Relaxed point defects in Zr5Sn3N (P63/mcm)

Each is one defect in a periodic cell, named by the atoms that it adds and removes. Nearby atoms may have rearranged, and its site needn't be the most stable one. Unless it was free, the lattice is the bulk crystal's, which may come from another functional.

One interstitial He atom (HeN2Sn6Zr10), relaxed in r2SCAN with the lattice free:
19
Lattice="0.0205 -0.036 -5.8724 -4.2118 -7.3436 -0.0299 -8.4656 0.0246 0.0303" pbc="T T T"
He -10.461 -6.121 -5.857
Zr -8.329 -4.893 -5.856
Zr -4.181 -2.498 -5.856
N -8.402 -0.023 -5.826
Zr -5.097 -5.74 -4.492
Sn -6.69 -2.996 -4.364
Sn -3.397 -0.028 -4.401
Sn -2.45 -4.285 -4.267
Zr -9.338 -1.6 -4.328
Zr -6.613 -0.058 -4.25
Zr -8.413 -4.917 -2.92
Zr -4.182 -2.474 -2.92
N -8.416 -0.007 -2.89
Zr -11.77 -5.764 -1.561
Sn -4.885 -0.069 -1.572
Sn -5.888 -4.385 -1.476
Zr -1.792 -0.033 -1.481
Sn -10.137 -2.993 -1.409
Zr -7.467 -1.634 -1.347
